Relaxed structures from a DFT study of gaseous SiH2(NHtBu)2; name: bis(tert-butylamino)silane (BTBAS)

They can include metastable forms and fragments. An ion may have rearranged or come apart. Learned potentials proposed many of the starting structures.

The neutral form of SiH2(NHtBu)2 (8 C, 22 H, 2 N and 1 Si atoms, singlet), relaxed in ωB97X-D3(BJ):
33
pbc="F F F"
Si -0.862 -0.945 -1.118
H -0.753 -2.417 -1.296
H -1.929 -0.395 -2.002
C -1.547 1.621 0.538
C -1.832 0.316 1.289
C -3.351 0.116 1.412
C -1.203 0.38 2.688
N -1.237 -0.808 0.555
H -1.977 2.475 1.085
H -0.466 1.785 0.43
H -1.999 1.608 -0.466
H -3.576 -0.826 1.938
H -3.824 0.94 1.971
H -3.81 0.064 0.412
H -1.637 1.2 3.284
H -0.116 0.538 2.614
H -1.375 -0.562 3.234
H -1.347 -1.686 1.043
C 2.214 0.76 -0.101
C 1.926 -0.254 -1.221
C 2.155 -1.674 -0.693
C 2.858 0.009 -2.411
N 0.537 -0.133 -1.684
H 2.021 1.787 -0.45
H 1.564 0.562 0.764
H 3.264 0.704 0.231
H 1.501 -1.885 0.169
H 1.949 -2.42 -1.476
H 3.198 -1.794 -0.36
H 2.691 1.021 -2.817
H 2.668 -0.718 -3.215
H 3.915 -0.063 -2.111
H 0.378 0.696 -2.236

The cation of SiH2(NHtBu)2 (8 C, 22 H, 2 N and 1 Si atoms, charge +1, doublet), relaxed in ωB97X-D3(BJ):
33
pbc="F F F"
Si -0.981 -0.993 -1.118
H -0.657 -2.38 -1.481
H -1.958 -0.331 -2
C -1.566 1.619 0.495
C -1.843 0.323 1.263
C -3.355 0.078 1.36
C -1.218 0.394 2.658
N -1.216 -0.814 0.538
H -2.029 2.472 1.012
H -0.484 1.817 0.433
H -1.996 1.592 -0.52
H -3.563 -0.867 1.885
H -3.847 0.892 1.916
H -3.809 0.023 0.358
H -1.664 1.214 3.239
H -0.131 0.565 2.598
H -1.392 -0.541 3.215
H -1.041 -1.618 1.126
C 2.299 0.762 -0.08
C 1.927 -0.281 -1.163
C 2.11 -1.704 -0.644
C 2.764 -0.027 -2.439
N 0.544 -0.031 -1.523
H 2.138 1.792 -0.434
H 1.709 0.595 0.833
H 3.367 0.643 0.157
H 1.503 -1.884 0.255
H 1.853 -2.45 -1.41
H 3.164 -1.854 -0.369
H 2.636 1.002 -2.808
H 2.494 -0.733 -3.237
H 3.825 -0.171 -2.19
H 0.416 0.899 -1.927
